Relaxed surfaces of Zr9O2N4 (P-3c1)

Miller indices refer to the conventional cell with roughly a = 5.7 Å, c = 15.7 Å. A slab's termination, or an adsorbate's site, needn't be the most stable one. Unless it was free, the lattice is the bulk crystal's, which may come from another functional.

A (11-23) slab with CO added as an adsorbate (1 C, 24 N, 13 O and 54 Zr atoms), relaxed in r2SCAN with the first 57 atoms held:
92
Lattice="9.7836 0 0 4.8918 17.8175 0 0 0 22.4041" pbc="T T F"
O 9.766 4.581 6.559
N 6.454 16.444 6.687
N 8.1 10.431 6.822
Zr 9.761 2.651 7.241
O 4.865 0.941 7.334
N 8.13 1.065 7.345
N 3.266 6.828 7.299
Zr 8.149 8.479 7.276
N 11.408 12.785 7.277
O 4.887 12.966 7.304
Zr 6.528 14.535 7.289
Zr 3.249 2.542 7.444
Zr 6.52 2.456 7.441
N 6.511 6.941 7.359
Zr 4.832 8.371 7.377
Zr 11.523 8.46 7.418
Zr 12.941 14.34 7.411
Zr 9.85 14.418 7.405
Zr 6.474 11.352 7.647
Zr 1.64 5.3 7.716
Zr 4.872 5.343 7.699
Zr 8.14 5.358 7.663
Zr 3.208 11.242 7.691
Zr 9.835 11.272 7.707
Zr 11.402 17.194 7.707
Zr 4.844 17.314 7.662
Zr 8.124 17.179 7.753
N 8.139 15.104 8.648
N 1.586 3.214 8.652
O 4.869 3.305 8.733
O 9.782 9.166 8.692
N 3.266 9.258 8.731
N 11.394 15.208 8.738
Zr 1.616 1.24 9.679
Zr 8.144 1.226 9.741
Zr 9.769 7.118 9.743
Zr 6.597 7.152 9.735
Zr 8.107 13.124 9.692
Zr 4.883 1.161 9.814
Zr 3.272 7.11 9.759
N 6.579 11.415 9.842
Zr 4.928 13.095 9.755
Zr 11.451 13.067 9.774
N 8.153 5.491 9.887
O 4.921 17.384 9.928
N 1.63 5.612 10.017
O 9.755 11.536 9.976
Zr 6.511 3.992 10.145
Zr 4.901 9.941 10.09
Zr 9.747 15.824 10.149
Zr 13.008 15.853 10.13
N 8.096 17.504 10.062
Zr 3.187 3.95 10.169
Zr 9.798 3.984 10.161
Zr 8.167 9.863 10.225
Zr 11.423 9.876 10.163
Zr 6.568 15.796 10.212
N 6.512 1.811 11.163
O 9.789 1.867 11.17
O 4.907 7.81 11.166
N 13.069 13.719 11.163
N 8.18 7.903 11.252
N 6.538 13.816 11.255
Zr 4.896 5.771 12.187
Zr 8.152 5.795 12.241
Zr 9.831 11.634 12.238
Zr 3.279 11.739 12.192
Zr 6.557 11.746 12.154
Zr 4.848 17.65 12.19
Zr 11.466 17.673 12.205
Zr 1.624 5.752 12.309
Zr 8.2 17.557 12.264
Zr 6.518 8.57 12.448
Zr 4.967 2.741 12.503
Zr 8.082 2.701 12.484
N 3.357 4.159 12.458
N 6.479 4.286 12.546
Zr 3.264 8.677 12.47
N 11.446 10.063 12.548
Zr 4.83 14.507 12.496
Zr 11.522 14.584 12.495
Zr 9.795 8.507 12.648
O 4.919 10.172 12.58
Zr 8.155 14.382 12.615
O 9.793 15.949 12.604
N 13.052 16.129 12.636
Zr 1.606 2.658 12.655
N 1.683 0.636 13.07
C 9.675 4.032 13.06
N 8.216 12.478 13.233
O 9.761 6.684 13.384
O 10.762 4.356 13.816

A (11-23) slab with CO added as an adsorbate (1 C, 24 N, 13 O and 54 Zr atoms), relaxed in r2SCAN with the first 57 atoms held:
92
Lattice="9.7836 0 0 4.8918 17.8175 0 0 0 22.4041" pbc="T T F"
O 9.766 4.581 6.559
N 6.454 16.444 6.687
N 8.1 10.431 6.822
Zr 9.761 2.651 7.241
O 4.865 0.941 7.334
N 8.13 1.065 7.345
N 3.266 6.828 7.299
Zr 8.149 8.479 7.276
N 11.408 12.785 7.277
O 4.887 12.966 7.304
Zr 6.528 14.535 7.289
Zr 3.249 2.542 7.444
Zr 6.52 2.456 7.441
N 6.511 6.941 7.359
Zr 4.832 8.371 7.377
Zr 11.523 8.46 7.418
Zr 12.941 14.34 7.411
Zr 9.85 14.418 7.405
Zr 6.474 11.352 7.647
Zr 1.64 5.3 7.716
Zr 4.872 5.343 7.699
Zr 8.14 5.358 7.663
Zr 3.208 11.242 7.691
Zr 9.835 11.272 7.707
Zr 11.402 17.194 7.707
Zr 4.844 17.314 7.662
Zr 8.124 17.179 7.753
N 8.139 15.104 8.648
N 1.586 3.214 8.652
O 4.869 3.305 8.733
O 9.782 9.166 8.692
N 3.266 9.258 8.731
N 11.394 15.208 8.738
Zr 1.616 1.24 9.679
Zr 8.144 1.226 9.741
Zr 9.769 7.118 9.743
Zr 6.597 7.152 9.735
Zr 8.107 13.124 9.692
Zr 4.883 1.161 9.814
Zr 3.272 7.11 9.759
N 6.579 11.415 9.842
Zr 4.928 13.095 9.755
Zr 11.451 13.067 9.774
N 8.153 5.491 9.887
O 4.921 17.384 9.928
N 1.63 5.612 10.017
O 9.755 11.536 9.976
Zr 6.511 3.992 10.145
Zr 4.901 9.941 10.09
Zr 9.747 15.824 10.149
Zr 13.008 15.853 10.13
N 8.096 17.504 10.062
Zr 3.187 3.95 10.169
Zr 9.798 3.984 10.161
Zr 8.167 9.863 10.225
Zr 11.423 9.876 10.163
Zr 6.568 15.796 10.212
N 6.515 1.854 11.167
O 9.758 1.951 11.198
O 4.919 7.806 11.166
N 13.057 13.682 11.159
N 6.541 13.756 11.208
N 8.197 7.889 11.253
Zr 1.655 5.777 12.234
Zr 4.916 5.775 12.199
Zr 8.151 5.806 12.189
Zr 9.853 11.61 12.242
Zr 3.278 11.722 12.18
Zr 6.559 11.751 12.151
Zr 4.863 17.643 12.237
Zr 11.451 17.692 12.191
Zr 8.192 17.581 12.299
Zr 8.032 2.648 12.49
Zr 4.95 2.754 12.528
N 3.277 4.189 12.548
Zr 6.536 8.568 12.458
Zr 3.266 8.651 12.468
Zr 4.879 14.58 12.511
Zr 11.534 14.595 12.468
O 9.883 15.953 12.492
Zr 1.6 2.712 12.615
N 6.515 4.28 12.603
N 11.44 10.034 12.569
O 4.924 10.157 12.581
N 13.008 16.139 12.553
Zr 9.806 8.46 12.667
Zr 8.056 14.474 12.679
N 1.699 0.808 13.021
N 8.245 12.483 13.153
O 9.805 6.533 13.346
C 6.411 15.874 13.266
O 7.548 16.233 13.884

A (11-23) slab (24 N, 12 O and 54 Zr atoms), relaxed in HSE06+D4 with the first 57 atoms held:
90
Lattice="9.7836 0 0 4.8918 17.8175 0 0 0 22.4041" pbc="T T F"
O 9.766 4.581 6.559
N 6.454 16.444 6.687
N 8.1 10.431 6.822
Zr 9.761 2.651 7.241
O 4.865 0.941 7.334
N 8.13 1.065 7.345
N 3.266 6.828 7.299
Zr 8.149 8.479 7.276
N 11.408 12.785 7.277
O 4.887 12.966 7.304
Zr 6.528 14.535 7.289
Zr 3.249 2.542 7.444
Zr 6.52 2.456 7.441
N 6.511 6.941 7.359
Zr 4.832 8.371 7.377
Zr 11.523 8.46 7.418
Zr 12.941 14.34 7.411
Zr 9.85 14.418 7.405
Zr 6.474 11.352 7.647
Zr 1.64 5.3 7.716
Zr 4.872 5.343 7.699
Zr 8.14 5.358 7.663
Zr 3.208 11.242 7.691
Zr 9.835 11.272 7.707
Zr 11.402 17.194 7.707
Zr 4.844 17.314 7.662
Zr 8.124 17.179 7.753
N 8.139 15.104 8.648
N 1.586 3.214 8.652
O 4.869 3.305 8.733
O 9.782 9.166 8.692
N 3.266 9.258 8.731
N 11.394 15.208 8.738
Zr 1.616 1.24 9.679
Zr 8.144 1.226 9.741
Zr 9.769 7.118 9.743
Zr 6.597 7.152 9.735
Zr 8.107 13.124 9.692
Zr 4.883 1.161 9.814
Zr 3.272 7.11 9.759
N 6.579 11.415 9.842
Zr 4.928 13.095 9.755
Zr 11.451 13.067 9.774
N 8.153 5.491 9.887
O 4.921 17.384 9.928
N 1.63 5.612 10.017
O 9.755 11.536 9.976
Zr 6.511 3.992 10.145
Zr 4.901 9.941 10.09
Zr 9.747 15.824 10.149
Zr 13.008 15.853 10.13
N 8.096 17.504 10.062
Zr 3.187 3.95 10.169
Zr 9.798 3.984 10.161
Zr 8.167 9.863 10.225
Zr 11.423 9.876 10.163
Zr 6.568 15.796 10.212
N 13.06 13.715 11.146
N 6.509 1.85 11.151
O 9.78 1.943 11.188
O 4.909 7.799 11.157
N 8.191 7.887 11.236
N 6.531 13.821 11.233
Zr 6.547 11.743 12.117
Zr 1.65 5.734 12.207
Zr 4.911 5.756 12.167
Zr 8.133 5.799 12.156
Zr 9.853 11.589 12.209
Zr 3.283 11.736 12.165
Zr 8.208 17.566 12.224
Zr 14.617 17.64 12.165
Zr 11.474 17.684 12.177
Zr 6.524 8.548 12.432
Zr 3.274 8.667 12.444
Zr 8.039 2.63 12.453
Zr 4.965 2.742 12.498
N 3.274 4.151 12.509
N 11.444 10.014 12.522
O 4.917 10.159 12.541
Zr 4.819 14.492 12.471
Zr 11.532 14.593 12.466
Zr 1.643 2.622 12.582
N 6.514 4.275 12.567
Zr 9.778 8.453 12.616
Zr 8.133 14.396 12.567
O 9.786 15.933 12.565
N 13.046 16.134 12.591
N 1.689 0.676 12.993
N 8.245 12.489 13.111
O 9.824 6.538 13.276

A (11-23) slab with CO added as an adsorbate (1 C, 24 N, 13 O and 54 Zr atoms), relaxed in HSE06+D4 with the first 57 atoms held:
92
Lattice="9.7836 0 0 4.8918 17.8175 0 0 0 22.4041" pbc="T T F"
O 9.766 4.581 6.559
N 6.454 16.444 6.687
N 8.1 10.431 6.822
Zr 9.761 2.651 7.241
O 4.865 0.941 7.334
N 8.13 1.065 7.345
N 3.266 6.828 7.299
Zr 8.149 8.479 7.276
N 11.408 12.785 7.277
O 4.887 12.966 7.304
Zr 6.528 14.535 7.289
Zr 3.249 2.542 7.444
Zr 6.52 2.456 7.441
N 6.511 6.941 7.359
Zr 4.832 8.371 7.377
Zr 11.523 8.46 7.418
Zr 12.941 14.34 7.411
Zr 9.85 14.418 7.405
Zr 6.474 11.352 7.647
Zr 1.64 5.3 7.716
Zr 4.872 5.343 7.699
Zr 8.14 5.358 7.663
Zr 3.208 11.242 7.691
Zr 9.835 11.272 7.707
Zr 11.402 17.194 7.707
Zr 4.844 17.314 7.662
Zr 8.124 17.179 7.753
N 8.139 15.104 8.648
N 1.586 3.214 8.652
O 4.869 3.305 8.733
O 9.782 9.166 8.692
N 3.266 9.258 8.731
N 11.394 15.208 8.738
Zr 1.616 1.24 9.679
Zr 8.144 1.226 9.741
Zr 9.769 7.118 9.743
Zr 6.597 7.152 9.735
Zr 8.107 13.124 9.692
Zr 4.883 1.161 9.814
Zr 3.272 7.11 9.759
N 6.579 11.415 9.842
Zr 4.928 13.095 9.755
Zr 11.451 13.067 9.774
N 8.153 5.491 9.887
O 4.921 17.384 9.928
N 1.63 5.612 10.017
O 9.755 11.536 9.976
Zr 6.511 3.992 10.145
Zr 4.901 9.941 10.09
Zr 9.747 15.824 10.149
Zr 13.008 15.853 10.13
N 8.096 17.504 10.062
Zr 3.187 3.95 10.169
Zr 9.798 3.984 10.161
Zr 8.167 9.863 10.225
Zr 11.423 9.876 10.163
Zr 6.568 15.796 10.212
N 6.513 1.823 11.145
O 9.784 1.853 11.135
N 13.064 13.721 11.144
O 4.905 7.813 11.152
N 8.171 7.905 11.236
N 6.532 13.819 11.233
Zr 6.553 11.748 12.12
Zr 4.901 5.762 12.151
Zr 8.15 5.79 12.193
Zr 9.851 11.615 12.205
Zr 3.291 11.746 12.156
Zr 8.199 17.56 12.234
Zr 14.626 17.647 12.159
Zr 11.471 17.674 12.17
Zr 1.625 5.745 12.274
Zr 8.064 2.683 12.448
N 3.357 4.151 12.425
Zr 6.512 8.558 12.418
Zr 4.973 2.749 12.477
N 6.486 4.286 12.523
Zr 3.278 8.703 12.453
N 11.452 10.038 12.512
Zr 4.821 14.498 12.467
Zr 11.535 14.598 12.47
Zr 1.609 2.665 12.599
Zr 9.775 8.504 12.603
O 4.92 10.171 12.553
Zr 8.143 14.391 12.562
O 9.789 15.928 12.565
N 13.047 16.126 12.599
C 9.689 4.079 12.813
N 1.683 0.646 12.992
N 8.24 12.49 13.132
O 9.792 6.694 13.328
O 10.727 4.339 13.7

A (11-23) slab with H added as an adsorbate (1 H, 24 N, 12 O and 54 Zr atoms), relaxed in r2SCAN with the first 57 atoms held:
91
Lattice="9.7836 0 0 4.8918 17.8175 0 0 0 22.4041" pbc="T T F"
O 9.766 4.581 6.559
N 6.454 16.444 6.687
N 8.1 10.431 6.822
Zr 9.761 2.651 7.241
O 4.865 0.941 7.334
N 8.13 1.065 7.345
N 3.266 6.828 7.299
Zr 8.149 8.479 7.276
N 11.408 12.785 7.277
O 4.887 12.966 7.304
Zr 6.528 14.535 7.289
Zr 3.249 2.542 7.444
Zr 6.52 2.456 7.441
N 6.511 6.941 7.359
Zr 4.832 8.371 7.377
Zr 11.523 8.46 7.418
Zr 12.941 14.34 7.411
Zr 9.85 14.418 7.405
Zr 6.474 11.352 7.647
Zr 1.64 5.3 7.716
Zr 4.872 5.343 7.699
Zr 8.14 5.358 7.663
Zr 3.208 11.242 7.691
Zr 9.835 11.272 7.707
Zr 11.402 17.194 7.707
Zr 4.844 17.314 7.662
Zr 8.124 17.179 7.753
N 8.139 15.104 8.648
N 1.586 3.214 8.652
O 4.869 3.305 8.733
O 9.782 9.166 8.692
N 3.266 9.258 8.731
N 11.394 15.208 8.738
Zr 1.616 1.24 9.679
Zr 8.144 1.226 9.741
Zr 9.769 7.118 9.743
Zr 6.597 7.152 9.735
Zr 8.107 13.124 9.692
Zr 4.883 1.161 9.814
Zr 3.272 7.11 9.759
N 6.579 11.415 9.842
Zr 4.928 13.095 9.755
Zr 11.451 13.067 9.774
N 8.153 5.491 9.887
O 4.921 17.384 9.928
N 1.63 5.612 10.017
O 9.755 11.536 9.976
Zr 6.511 3.992 10.145
Zr 4.901 9.941 10.09
Zr 9.747 15.824 10.149
Zr 13.008 15.853 10.13
N 8.096 17.504 10.062
Zr 3.187 3.95 10.169
Zr 9.798 3.984 10.161
Zr 8.167 9.863 10.225
Zr 11.423 9.876 10.163
Zr 6.568 15.796 10.212
N 6.518 1.846 11.172
O 9.784 1.938 11.211
O 4.909 7.792 11.173
N 8.194 7.879 11.246
N 13.066 13.711 11.165
N 6.54 13.815 11.256
Zr 6.552 11.747 12.14
Zr 1.645 5.733 12.243
Zr 4.916 5.76 12.207
Zr 8.154 5.789 12.181
Zr 9.843 11.611 12.235
Zr 3.277 11.733 12.194
Zr 14.623 17.648 12.197
Zr 11.465 17.677 12.215
Zr 8.2 17.568 12.258
Zr 8.045 2.639 12.484
Zr 4.952 2.73 12.527
N 3.276 4.162 12.546
Zr 6.562 8.569 12.492
Zr 3.3 8.664 12.477
Zr 4.828 14.503 12.5
Zr 11.517 14.579 12.491
Zr 1.636 2.624 12.628
N 6.518 4.277 12.608
Zr 9.775 8.486 12.65
N 11.44 10.013 12.56
O 4.929 10.16 12.577
Zr 8.154 14.378 12.62
O 9.787 15.955 12.602
N 13.05 16.135 12.628
N 1.681 0.67 13.082
N 8.221 12.461 13.216
O 9.818 6.488 13.309
H 8.108 8.641 13.794

A (11-23) slab with H added as an adsorbate (1 H, 24 N, 12 O and 54 Zr atoms), relaxed in r2SCAN with the first 57 atoms held:
91
Lattice="9.7836 0 0 4.8918 17.8175 0 0 0 22.4041" pbc="T T F"
O 9.766 4.581 6.559
N 6.454 16.444 6.687
N 8.1 10.431 6.822
Zr 9.761 2.651 7.241
O 4.865 0.941 7.334
N 8.13 1.065 7.345
N 3.266 6.828 7.299
Zr 8.149 8.479 7.276
N 11.408 12.785 7.277
O 4.887 12.966 7.304
Zr 6.528 14.535 7.289
Zr 3.249 2.542 7.444
Zr 6.52 2.456 7.441
N 6.511 6.941 7.359
Zr 4.832 8.371 7.377
Zr 11.523 8.46 7.418
Zr 12.941 14.34 7.411
Zr 9.85 14.418 7.405
Zr 6.474 11.352 7.647
Zr 1.64 5.3 7.716
Zr 4.872 5.343 7.699
Zr 8.14 5.358 7.663
Zr 3.208 11.242 7.691
Zr 9.835 11.272 7.707
Zr 11.402 17.194 7.707
Zr 4.844 17.314 7.662
Zr 8.124 17.179 7.753
N 8.139 15.104 8.648
N 1.586 3.214 8.652
O 4.869 3.305 8.733
O 9.782 9.166 8.692
N 3.266 9.258 8.731
N 11.394 15.208 8.738
Zr 1.616 1.24 9.679
Zr 8.144 1.226 9.741
Zr 9.769 7.118 9.743
Zr 6.597 7.152 9.735
Zr 8.107 13.124 9.692
Zr 4.883 1.161 9.814
Zr 3.272 7.11 9.759
N 6.579 11.415 9.842
Zr 4.928 13.095 9.755
Zr 11.451 13.067 9.774
N 8.153 5.491 9.887
O 4.921 17.384 9.928
N 1.63 5.612 10.017
O 9.755 11.536 9.976
Zr 6.511 3.992 10.145
Zr 4.901 9.941 10.09
Zr 9.747 15.824 10.149
Zr 13.008 15.853 10.13
N 8.096 17.504 10.062
Zr 3.187 3.95 10.169
Zr 9.798 3.984 10.161
Zr 8.167 9.863 10.225
Zr 11.423 9.876 10.163
Zr 6.568 15.796 10.212
N 6.52 1.837 11.179
O 9.787 1.933 11.217
O 4.914 7.794 11.171
N 13.067 13.712 11.163
N 8.199 7.889 11.253
N 6.536 13.821 11.256
Zr 1.644 5.745 12.239
Zr 4.908 5.759 12.207
Zr 8.144 5.809 12.189
Zr 9.836 11.613 12.241
Zr 3.274 11.727 12.199
Zr 6.553 11.747 12.153
Zr 4.849 17.651 12.2
Zr 8.239 17.601 12.255
Zr 11.47 17.678 12.251
Zr 4.945 2.715 12.547
Zr 8.05 2.654 12.479
N 3.279 4.161 12.546
Zr 3.262 8.647 12.463
Zr 6.533 8.561 12.459
Zr 4.825 14.501 12.497
Zr 11.517 14.573 12.487
Zr 1.622 2.634 12.633
N 6.515 4.261 12.597
N 11.437 10.041 12.561
O 4.92 10.163 12.571
Zr 8.142 14.402 12.62
O 9.79 15.947 12.608
N 13.052 16.145 12.62
Zr 9.803 8.456 12.664
N 1.703 0.684 13.085
N 8.225 12.487 13.209
H 4.985 0.775 13.34
O 9.808 6.525 13.344

A (11-23) slab with H added as an adsorbate (1 H, 24 N, 12 O and 54 Zr atoms), relaxed in r2SCAN with the first 57 atoms held:
91
Lattice="9.7836 0 0 4.8918 17.8175 0 0 0 22.4041" pbc="T T F"
O 9.766 4.581 6.559
N 6.454 16.444 6.687
N 8.1 10.431 6.822
Zr 9.761 2.651 7.241
O 4.865 0.941 7.334
N 8.13 1.065 7.345
N 3.266 6.828 7.299
Zr 8.149 8.479 7.276
N 11.408 12.785 7.277
O 4.887 12.966 7.304
Zr 6.528 14.535 7.289
Zr 3.249 2.542 7.444
Zr 6.52 2.456 7.441
N 6.511 6.941 7.359
Zr 4.832 8.371 7.377
Zr 11.523 8.46 7.418
Zr 12.941 14.34 7.411
Zr 9.85 14.418 7.405
Zr 6.474 11.352 7.647
Zr 1.64 5.3 7.716
Zr 4.872 5.343 7.699
Zr 8.14 5.358 7.663
Zr 3.208 11.242 7.691
Zr 9.835 11.272 7.707
Zr 11.402 17.194 7.707
Zr 4.844 17.314 7.662
Zr 8.124 17.179 7.753
N 8.139 15.104 8.648
N 1.586 3.214 8.652
O 4.869 3.305 8.733
O 9.782 9.166 8.692
N 3.266 9.258 8.731
N 11.394 15.208 8.738
Zr 1.616 1.24 9.679
Zr 8.144 1.226 9.741
Zr 9.769 7.118 9.743
Zr 6.597 7.152 9.735
Zr 8.107 13.124 9.692
Zr 4.883 1.161 9.814
Zr 3.272 7.11 9.759
N 6.579 11.415 9.842
Zr 4.928 13.095 9.755
Zr 11.451 13.067 9.774
N 8.153 5.491 9.887
O 4.921 17.384 9.928
N 1.63 5.612 10.017
O 9.755 11.536 9.976
Zr 6.511 3.992 10.145
Zr 4.901 9.941 10.09
Zr 9.747 15.824 10.149
Zr 13.008 15.853 10.13
N 8.096 17.504 10.062
Zr 3.187 3.95 10.169
Zr 9.798 3.984 10.161
Zr 8.167 9.863 10.225
Zr 11.423 9.876 10.163
Zr 6.568 15.796 10.212
O 4.921 7.805 11.117
N 6.515 1.846 11.172
O 9.781 1.94 11.211
N 13.065 13.711 11.167
N 8.179 7.895 11.264
N 6.538 13.817 11.252
Zr 1.632 5.741 12.238
Zr 4.919 5.788 12.238
Zr 8.144 5.804 12.191
Zr 9.834 11.598 12.243
Zr 3.277 11.719 12.186
Zr 6.549 11.731 12.15
Zr 14.621 17.647 12.197
Zr 11.467 17.681 12.212
Zr 8.2 17.568 12.255
Zr 8.04 2.644 12.484
Zr 4.945 2.749 12.525
Zr 6.509 8.528 12.484
Zr 3.293 8.651 12.508
N 11.451 10.024 12.549
Zr 4.826 14.501 12.499
Zr 11.517 14.582 12.49
Zr 1.633 2.625 12.626
N 3.265 4.171 12.552
N 6.507 4.282 12.606
Zr 9.807 8.446 12.649
O 4.924 10.189 12.578
Zr 8.14 14.385 12.614
O 9.784 15.95 12.603
N 13.048 16.133 12.628
N 1.682 0.673 13.077
N 8.23 12.475 13.211
O 9.805 6.52 13.349
H 4.827 7.537 13.555

A (11-23) slab with N added as an adsorbate (25 N, 12 O and 54 Zr atoms), relaxed in r2SCAN with the first 57 atoms held:
91
Lattice="9.7836 0 0 4.8918 17.8175 0 0 0 22.4041" pbc="T T F"
O 9.766 4.581 6.559
N 6.454 16.444 6.687
N 8.1 10.431 6.822
Zr 9.761 2.651 7.241
O 4.865 0.941 7.334
N 8.13 1.065 7.345
N 3.266 6.828 7.299
Zr 8.149 8.479 7.276
N 11.408 12.785 7.277
O 4.887 12.966 7.304
Zr 6.528 14.535 7.289
Zr 3.249 2.542 7.444
Zr 6.52 2.456 7.441
N 6.511 6.941 7.359
Zr 4.832 8.371 7.377
Zr 11.523 8.46 7.418
Zr 12.941 14.34 7.411
Zr 9.85 14.418 7.405
Zr 6.474 11.352 7.647
Zr 1.64 5.3 7.716
Zr 4.872 5.343 7.699
Zr 8.14 5.358 7.663
Zr 3.208 11.242 7.691
Zr 9.835 11.272 7.707
Zr 11.402 17.194 7.707
Zr 4.844 17.314 7.662
Zr 8.124 17.179 7.753
N 8.139 15.104 8.648
N 1.586 3.214 8.652
O 4.869 3.305 8.733
O 9.782 9.166 8.692
N 3.266 9.258 8.731
N 11.394 15.208 8.738
Zr 1.616 1.24 9.679
Zr 8.144 1.226 9.741
Zr 9.769 7.118 9.743
Zr 6.597 7.152 9.735
Zr 8.107 13.124 9.692
Zr 4.883 1.161 9.814
Zr 3.272 7.11 9.759
N 6.579 11.415 9.842
Zr 4.928 13.095 9.755
Zr 11.451 13.067 9.774
N 8.153 5.491 9.887
O 4.921 17.384 9.928
N 1.63 5.612 10.017
O 9.755 11.536 9.976
Zr 6.511 3.992 10.145
Zr 4.901 9.941 10.09
Zr 9.747 15.824 10.149
Zr 13.008 15.853 10.13
N 8.096 17.504 10.062
Zr 3.187 3.95 10.169
Zr 9.798 3.984 10.161
Zr 8.167 9.863 10.225
Zr 11.423 9.876 10.163
Zr 6.568 15.796 10.212
N 6.52 1.829 11.19
O 9.772 1.851 11.154
O 4.908 7.799 11.176
N 13.066 13.719 11.164
N 8.181 7.899 11.269
N 6.538 13.82 11.256
Zr 4.903 5.768 12.197
Zr 8.205 5.806 12.21
Zr 9.832 11.628 12.238
Zr 3.278 11.738 12.196
Zr 6.555 11.753 12.154
Zr 11.46 17.671 12.211
Zr 14.627 17.659 12.201
Zr 1.583 5.76 12.258
Zr 8.198 17.577 12.259
Zr 4.974 2.748 12.527
Zr 8.099 2.733 12.454
N 9.769 4.113 12.515
N 3.255 4.167 12.538
Zr 6.527 8.578 12.45
Zr 3.266 8.671 12.474
N 11.447 10.064 12.549
Zr 4.828 14.51 12.498
Zr 11.52 14.585 12.495
Zr 1.602 2.706 12.593
N 6.529 4.293 12.589
O 4.922 10.178 12.578
Zr 8.152 14.391 12.619
O 9.791 15.961 12.605
N 13.049 16.134 12.636
Zr 9.82 8.484 12.666
N 1.688 0.696 13.045
N 8.219 12.483 13.229
O 9.795 6.644 13.438

A (11-23) slab with H added as an adsorbate (1 H, 24 N, 12 O and 54 Zr atoms), relaxed in HSE06+D4 with the first 57 atoms held:
91
Lattice="9.7836 0 0 4.8918 17.8175 0 0 0 22.4041" pbc="T T F"
O 9.766 4.581 6.559
N 6.454 16.444 6.687
N 8.1 10.431 6.822
Zr 9.761 2.651 7.241
O 4.865 0.941 7.334
N 8.13 1.065 7.345
N 3.266 6.828 7.299
Zr 8.149 8.479 7.276
N 11.408 12.785 7.277
O 4.887 12.966 7.304
Zr 6.528 14.535 7.289
Zr 3.249 2.542 7.444
Zr 6.52 2.456 7.441
N 6.511 6.941 7.359
Zr 4.832 8.371 7.377
Zr 11.523 8.46 7.418
Zr 12.941 14.34 7.411
Zr 9.85 14.418 7.405
Zr 6.474 11.352 7.647
Zr 1.64 5.3 7.716
Zr 4.872 5.343 7.699
Zr 8.14 5.358 7.663
Zr 3.208 11.242 7.691
Zr 9.835 11.272 7.707
Zr 11.402 17.194 7.707
Zr 4.844 17.314 7.662
Zr 8.124 17.179 7.753
N 8.139 15.104 8.648
N 1.586 3.214 8.652
O 4.869 3.305 8.733
O 9.782 9.166 8.692
N 3.266 9.258 8.731
N 11.394 15.208 8.738
Zr 1.616 1.24 9.679
Zr 8.144 1.226 9.741
Zr 9.769 7.118 9.743
Zr 6.597 7.152 9.735
Zr 8.107 13.124 9.692
Zr 4.883 1.161 9.814
Zr 3.272 7.11 9.759
N 6.579 11.415 9.842
Zr 4.928 13.095 9.755
Zr 11.451 13.067 9.774
N 8.153 5.491 9.887
O 4.921 17.384 9.928
N 1.63 5.612 10.017
O 9.755 11.536 9.976
Zr 6.511 3.992 10.145
Zr 4.901 9.941 10.09
Zr 9.747 15.824 10.149
Zr 13.008 15.853 10.13
N 8.096 17.504 10.062
Zr 3.187 3.95 10.169
Zr 9.798 3.984 10.161
Zr 8.167 9.863 10.225
Zr 11.423 9.876 10.163
Zr 6.568 15.796 10.212
N 13.059 13.715 11.145
N 6.512 1.852 11.151
O 9.779 1.945 11.188
O 4.899 7.793 11.159
N 8.193 7.879 11.223
N 6.535 13.82 11.232
Zr 8.149 5.789 12.148
Zr 6.546 11.752 12.108
Zr 1.653 5.725 12.209
Zr 4.918 5.757 12.172
Zr 9.864 11.595 12.201
Zr 3.288 11.743 12.158
Zr 8.205 17.568 12.226
Zr 14.617 17.642 12.164
Zr 11.472 17.685 12.179
Zr 8.038 2.631 12.452
Zr 4.966 2.743 12.499
N 3.279 4.153 12.508
Zr 6.562 8.557 12.452
Zr 3.312 8.685 12.462
N 11.447 9.993 12.527
O 4.929 10.16 12.543
Zr 4.82 14.494 12.473
Zr 11.53 14.594 12.467
Zr 1.646 2.62 12.585
N 6.52 4.28 12.575
Zr 9.761 8.482 12.61
Zr 8.139 14.39 12.571
O 9.785 15.934 12.566
N 13.045 16.135 12.59
N 1.684 0.674 13
N 8.248 12.475 13.112
O 9.839 6.501 13.247
H 8.109 8.642 13.744
